Relaxed structures: P-3m1 ZrS2(0001) on R-3c TeO3(0001)

7 cells of ZrS2(0001) on 4 of TeO3(0001), with [41-50] along [11-20]; the film is strained by +0.4% and +0.4% in the plane and +0.0% along its normal. The learned potential PET-MAD placed the film on the substrate, for up to three pairs of terminations. DFT then relaxed up to 6 Å on each side of the interface, with the rest of the substrate held and the rest of the film rigid, and the same atoms of each slab alone.

The interface (108 O, 56 S, 36 Te and 28 Zr atoms), relaxed in r2SCAN+rVV10:
228
Lattice="-4.883 8.4577 0 -4.883 -8.4577 0 0 0 56" pbc="T T F"
O -5.442 -2.263 6.873
O -3 1.966 6.873
O -4.532 -7.328 7.245
O -2.09 -3.1 7.245
O -3.167 -3.913 7.441
O -0.726 0.316 7.441
Te -4.752 -2.859 8.424
Te -7.468 1.417 8.408
Te -2.31 1.37 8.424
Te -5.026 5.646 8.408
O -5.571 -4.357 9.279
O -3.13 -0.128 9.279
O -8.053 -0.121 9.354
O -5.755 1.49 9.433
O -5.611 4.107 9.354
O -3.314 5.719 9.433
O -3.31 -5.697 9.539
O -5.717 -1.55 9.494
O -0.869 -1.468 9.539
O -3.275 2.679 9.494
O -5.696 -6.952 9.607
O -3.254 -2.723 9.607
Te -7.309 -1.466 10.587
Te -4.868 2.763 10.587
Te -4.872 -5.608 10.682
Te -2.43 -1.379 10.682
O -4.137 -7.037 11.72
O -6.47 -5.543 11.702
O -4.028 -4.254 11.705
O -6.589 -2.865 11.681
O -1.696 -2.809 11.72
O -8.908 -1.317 11.674
O -4.029 -1.314 11.702
O -6.467 -0.102 11.668
O -1.586 -0.026 11.705
O -4.148 1.364 11.681
O -6.467 2.912 11.674
O -4.025 4.127 11.668
Te -9.749 0 12.825
Te -4.9 -0.001 12.823
Te -7.307 4.229 12.825
Te -2.459 4.228 12.823
O -5.761 -4.119 13.91
O -3.319 -2.929 13.91
O -5.57 -1.41 13.91
O -8.202 0.11 13.91
O -3.319 0.11 13.91
O -5.761 1.299 13.91
O -0.877 1.299 13.91
O -8.011 2.819 13.91
O -3.128 2.819 13.91
O -5.761 4.339 13.91
O -3.319 5.528 13.91
O -5.57 7.048 13.91
Te -4.883 -2.819 14.996
Te -7.325 1.41 14.996
Te -2.442 1.41 14.996
Te -4.883 5.639 14.996
O -4.006 -6.938 16.083
O -4.197 -4.229 16.083
O -6.447 -2.709 16.083
O -1.564 -2.709 16.083
O -4.005 -1.52 16.083
O -6.638 0 16.083
O -1.755 0 16.083
O -4.005 1.52 16.083
O -6.447 2.709 16.083
O -1.564 2.709 16.083
O -4.197 4.229 16.083
O -4.006 6.938 16.083
Te -4.883 -5.638 17.17
Te -7.325 -1.41 17.17
Te -2.442 -1.41 17.17
Te -4.883 2.819 17.17
O -5.57 -7.048 18.257
O -3.319 -5.528 18.257
O -5.761 -4.339 18.257
O -8.011 -2.819 18.257
O -3.128 -2.819 18.257
O -5.761 -1.299 18.257
O -0.878 -1.299 18.257
O -8.202 -0.11 18.257
O -3.319 -0.11 18.257
O -5.57 1.41 18.257
O -3.319 2.93 18.257
O -5.761 4.119 18.257
Te -2.442 -4.229 19.343
Te -4.883 0 19.343
Te 0 0 19.343
Te -2.442 4.229 19.343
O -4.005 -4.119 20.43
O -6.447 -2.929 20.43
O -4.197 -1.41 20.43
O -6.447 0.11 20.43
O -1.564 0.11 20.43
O -8.889 1.299 20.43
O -4.005 1.299 20.43
O -6.638 2.819 20.43
O -1.755 2.819 20.43
O -4.005 4.339 20.43
O -6.447 5.528 20.43
O -4.197 7.048 20.43
Te -4.878 -2.824 21.531
Te -7.33 1.41 21.532
Te -2.434 1.412 21.513
Te -4.892 5.642 21.536
O -5.564 -4.226 22.642
O -8.185 -2.715 22.602
O -5.735 -1.519 22.618
O -0.904 -1.528 22.643
O -8.05 0 22.599
O -3.177 0.015 22.591
O -5.749 1.518 22.6
O -0.848 1.469 22.596
O -3.272 2.774 22.555
O -5.586 4.22 22.636
O -3.336 -2.704 22.7
O -8.205 2.697 22.693
Te -4.934 -5.672 23.74
Te -7.312 -1.402 23.686
Te -2.485 -1.334 23.743
Te -4.812 2.799 23.678
O -6.47 -0.117 24.742
O -4.08 1.47 24.742
O -6.417 -5.558 24.841
O -8.905 -1.34 24.774
O -1.555 -0.072 24.801
O -6.391 2.868 24.839
O -4.07 4.225 24.759
O -4.037 -4.358 24.91
O -6.663 -2.761 24.881
O -1.75 -2.72 24.939
O -4.146 -6.993 25.009
O -3.961 -1.232 24.98
Te -7.279 4.201 25.816
Te -9.702 -0.07 25.909
Te -2.59 4.338 25.947
Te -4.968 0.091 26.011
O -7.719 0.003 27.128
O -4.503 2.987 27.136
O -3.634 5.625 27.208
O -5.225 -1.548 27.269
O -3.173 0.384 27.352
S -4.083 3.271 28.545
S -4.488 -4.09 28.559
S -1.626 -2.269 28.632
S -7.568 -0.577 28.585
O -2.53 3.039 28.615
S -3.69 0.24 28.841
S -5.319 -7.396 28.98
S -6.863 2.369 29.016
Zr -4.107 5.801 29.096
Zr -5.301 -1.749 29.172
Zr -6.036 -5.258 30.15
Zr -2.574 -4.01 30.333
Zr -1.833 -0.429 30.551
Zr -8.238 0.881 30.6
Zr -4.849 1.915 30.565
S -7.019 -3.063 30.729
S -3.581 -1.987 31.427
S -6.068 0.029 31.5
S -5.269 4.193 31.464
S -4.603 7.413 31.581
S -4.086 -5.492 31.809
S -2.586 1.682 31.754
S -5.4 -7.229 34.633
S -4.702 -3.604 34.633
S -7.493 -1.188 34.633
S -4.005 0.021 34.633
S -6.795 2.437 34.633
S -3.307 3.645 34.633
S -6.097 6.062 34.633
Zr -6.097 -5.214 36.069
Zr -2.609 -4.005 36.069
Zr -5.4 -1.589 36.069
Zr -1.912 -0.381 36.069
Zr -8.19 0.828 36.069
Zr -4.702 2.036 36.069
Zr -4.004 5.66 36.069
S -4.006 -5.617 37.504
S -6.796 -3.201 37.504
S -3.308 -1.993 37.504
S -6.099 0.424 37.504
S -2.611 1.632 37.504
S -5.401 4.049 37.504
S -4.704 7.673 37.504
S -5.4 -7.229 40.487
S -4.702 -3.604 40.487
S -7.493 -1.188 40.487
S -4.005 0.021 40.487
S -6.795 2.437 40.487
S -3.307 3.645 40.487
S -6.097 6.062 40.487
Zr -6.097 -5.214 41.923
Zr -2.609 -4.005 41.923
Zr -5.4 -1.589 41.923
Zr -1.912 -0.381 41.923
Zr -8.19 0.828 41.923
Zr -4.702 2.036 41.923
Zr -4.004 5.66 41.923
S -4.006 -5.617 43.358
S -6.796 -3.201 43.358
S -3.308 -1.993 43.358
S -6.099 0.424 43.358
S -2.611 1.632 43.358
S -5.401 4.049 43.358
S -4.704 7.673 43.358
S -5.397 -7.226 46.28
S -4.7 -3.602 46.28
S -7.49 -1.185 46.28
S -4.002 0.023 46.28
S -6.792 2.44 46.28
S -3.304 3.648 46.28
S -6.095 6.064 46.28
Zr -6.088 -5.218 47.708
Zr -2.6 -4.009 47.708
Zr -5.391 -1.593 47.708
Zr -1.903 -0.385 47.708
Zr -8.181 0.824 47.708
Zr -4.693 2.032 47.708
Zr -3.996 5.657 47.708
S -4.001 -5.617 49.141
S -6.791 -3.2 49.141
S -3.303 -1.992 49.141
S -6.094 0.424 49.141
S -2.606 1.633 49.141
S -5.396 4.049 49.141
S -4.699 7.674 49.141

The strained slab of P-3m1 ZrS2(0001) alone (56 S and 28 Zr atoms), relaxed in r2SCAN+rVV10:
84
Lattice="-4.883 8.4577 0 -4.883 -8.4577 0 0 0 33.6" pbc="T T F"
S -5.384 -7.195 6.652
S -4.685 -3.57 6.651
S -7.477 -1.154 6.656
S -3.989 0.055 6.652
S -6.781 2.471 6.652
S -3.292 3.678 6.651
S -6.082 6.095 6.654
Zr -6.08 -5.186 8.083
Zr -2.592 -3.978 8.088
Zr -5.383 -1.562 8.086
Zr -1.896 -0.353 8.087
Zr -8.173 0.856 8.089
Zr -4.686 2.063 8.084
Zr -3.989 5.687 8.088
S -3.99 -5.584 9.517
S -6.779 -3.167 9.516
S -3.292 -1.959 9.518
S -6.082 0.458 9.518
S -2.595 1.667 9.514
S -5.385 4.081 9.517
S -4.688 7.706 9.517
S -5.386 -7.191 12.441
S -4.689 -3.567 12.441
S -7.479 -1.15 12.441
S -3.991 0.058 12.441
S -6.781 2.475 12.441
S -3.293 3.683 12.441
S -6.084 6.099 12.441
Zr -6.084 -5.176 13.877
Zr -2.596 -3.968 13.877
Zr -5.386 -1.551 13.877
Zr -1.898 -0.343 13.877
Zr -8.176 0.865 13.877
Zr -4.688 2.073 13.877
Zr -3.991 5.698 13.877
S -3.992 -5.58 15.312
S -6.783 -3.163 15.312
S -3.295 -1.955 15.312
S -6.085 0.461 15.312
S -2.597 1.67 15.312
S -5.388 4.086 15.312
S -4.69 7.711 15.312
S -5.386 -7.191 18.296
S -4.689 -3.567 18.296
S -7.479 -1.15 18.296
S -3.991 0.058 18.296
S -6.781 2.475 18.296
S -3.293 3.683 18.296
S -6.084 6.099 18.296
Zr -6.084 -5.176 19.732
Zr -2.596 -3.968 19.732
Zr -5.386 -1.551 19.732
Zr -1.898 -0.343 19.732
Zr -8.176 0.865 19.732
Zr -4.688 2.073 19.732
Zr -3.991 5.698 19.732
S -3.992 -5.58 21.167
S -6.783 -3.163 21.167
S -3.295 -1.955 21.167
S -6.085 0.461 21.167
S -2.597 1.67 21.167
S -5.388 4.086 21.167
S -4.69 7.711 21.167
S -5.384 -7.189 24.088
S -4.686 -3.564 24.088
S -7.476 -1.148 24.088
S -3.988 0.061 24.088
S -6.779 2.477 24.088
S -3.291 3.685 24.088
S -6.081 6.102 24.088
Zr -6.075 -5.18 25.517
Zr -2.587 -3.972 25.517
Zr -5.377 -1.555 25.517
Zr -1.889 -0.347 25.517
Zr -8.167 0.861 25.517
Zr -4.68 2.069 25.517
Zr -3.982 5.694 25.517
S -3.987 -5.579 26.95
S -6.778 -3.163 26.95
S -3.29 -1.955 26.95
S -6.08 0.462 26.95
S -2.592 1.67 26.95
S -5.383 4.087 26.95
S -4.685 7.711 26.95
